Relaxed surfaces of Y2Ni2In (Cmmm)

Miller indices refer to the conventional cell with roughly a = 3.8 Å, b = 14.0 Å, c = 3.7 Å. A slab's termination, or an adsorbate's site, needn't be the most stable one. Unless it was free, the lattice is the bulk crystal's, which may come from another functional.

A (010) slab (2 In, 4 Ni and 4 Y atoms), relaxed in PBEsol with the first 3 atoms held:
10
Lattice="3.6448 0 0 0 3.8532 0 0 0 27.4077" pbc="T T F"
In 1.822 0 12.739
Y 0 1.927 14.669
Ni 1.822 0 15.538
Y 0 0 7.711
Ni 1.822 1.927 8.539
Ni 1.822 0 9.923
Y 0 1.927 10.818
Ni 1.822 1.927 16.917
Y 0 0 17.833
In 1.822 1.927 19.671

A (111) slab (6 In, 12 Ni and 12 Y atoms), relaxed in PBEsol:
30
Lattice="5.3039 0 0 -1.3997 7.1424 0 0 0 29.3474" pbc="T T F"
Ni 4.052 4.022 7.841
Y 1.424 4.732 7.898
In -1.237 6.682 8.161
Y 2.827 1.43 8.57
Ni 0.138 2.24 8.619
Ni 1.573 3.416 10.208
Y 4.222 4.254 10.415
In 1.564 6.162 10.758
Y 0.309 0.952 11.12
Ni 2.958 1.754 11.286
Ni 4.336 2.913 12.864
Y 1.694 3.778 13.013
In -0.962 5.682 13.372
Y 3.094 0.412 13.735
Ni 0.441 1.283 13.888
Ni 1.843 2.424 15.459
Y 4.494 3.295 15.613
In 1.846 5.167 15.976
Y -0.81 7.071 16.335
Ni 3.251 0.793 16.484
Ni 4.63 1.952 18.061
Y 1.974 2.754 18.228
In -0.68 4.687 18.589
Y 1.966 6.595 18.932
Ni 0.711 0.291 19.14
Ni 2.146 1.467 20.728
Y 4.76 2.277 20.778
In 2.121 4.167 21.187
Y -0.54 6.117 21.45
Ni 2.136 6.827 21.506

A (041) slab (6 In, 12 Ni and 12 Y atoms), relaxed in PBEsol:
30
Lattice="3.8532 0 0 1.9266 10.1192 0 0 0 28.9638" pbc="T T F"
Ni 3.853 5.517 7.909
Y 3.853 8.344 8.03
In 3.853 0.796 8.281
Y 1.927 3.557 8.292
Ni 1.927 6.528 8.709
Ni 3.853 2.89 10.082
Y 3.853 5.781 10.567
In 1.927 8.476 10.623
Y 1.927 0.981 10.868
Ni 1.927 3.848 11.178
Ni 3.853 0.237 12.733
Y 3.853 3.139 13.078
In 1.927 5.762 13.25
Y 3.853 8.431 13.327
Ni 1.927 1.23 13.758
Ni 1.927 7.74 15.206
Y 3.853 0.539 15.636
In 1.927 3.208 15.714
Y 3.853 5.83 15.886
Ni 3.853 8.733 16.231
Ni 1.927 5.122 17.786
Y 1.927 7.989 18.095
In 1.927 0.494 18.34
Y 3.853 3.189 18.397
Ni 3.853 6.08 18.881
Ni 1.927 2.442 20.254
Y 1.927 5.413 20.672
In 3.853 8.174 20.682
Y 3.853 0.626 20.934
Ni 3.853 3.453 21.055

A (061) slab (12 In, 24 Ni and 24 Y atoms), relaxed in PBEsol:
60
Lattice="3.8532 0 0 0 25.9861 0 0 0 27.113" pbc="T T F"
In 1.927 24.313 7.859
Y 0 1.07 8.316
Ni 1.927 3.055 8.281
Ni 0 16.075 8.311
Y 1.927 14.138 8.384
Y 1.927 5.784 8.969
Y 0 18.828 9.012
Ni 0 3.871 9.282
Ni 1.927 16.902 9.301
In 1.927 21.43 9.579
In 0 8.237 9.715
Ni 1.927 0.041 9.982
Ni 0 13.03 9.999
Y 1.927 10.944 10.21
Y 0 23.945 10.328
Y 1.927 2.786 10.949
Y 0 15.758 10.965
Ni 0 0.738 11.185
Ni 1.927 13.704 11.19
In 0 5.39 11.549
In 1.927 18.342 11.576
Ni 0 9.922 11.865
Ni 1.927 22.888 11.994
Y 0 20.894 12.228
Y 1.927 7.91 12.291
Y 0 12.664 12.912
Y 1.927 25.668 12.924
Ni 1.927 10.685 13.096
Ni 0 23.672 13.197
In 0 2.258 13.554
In 1.927 15.25 13.559
Ni 1.927 19.822 13.916
Ni 0 6.824 14.017
Y 1.927 4.844 14.201
Y 0 17.826 14.189
Y 0 9.599 14.822
Y 1.927 22.601 14.885
Ni 0 20.606 15.119
Ni 1.927 7.586 15.248
In 0 25.152 15.537
In 1.927 12.118 15.564
Ni 0 3.804 15.923
Ni 1.927 16.771 15.928
Y 1.927 1.751 16.148
Y 0 14.722 16.164
Y 1.927 19.549 16.785
Y 0 6.565 16.903
Ni 1.927 4.478 17.114
Ni 0 17.468 17.131
In 1.927 9.271 17.398
In 0 22.065 17.534
Ni 0 0.606 17.812
Ni 1.927 13.637 17.831
Y 0 11.724 18.144
Y 1.927 24.666 18.101
Y 0 3.37 18.729
Ni 1.927 1.433 18.802
Ni 0 14.454 18.832
Y 1.927 16.438 18.797
In 0 19.181 19.254
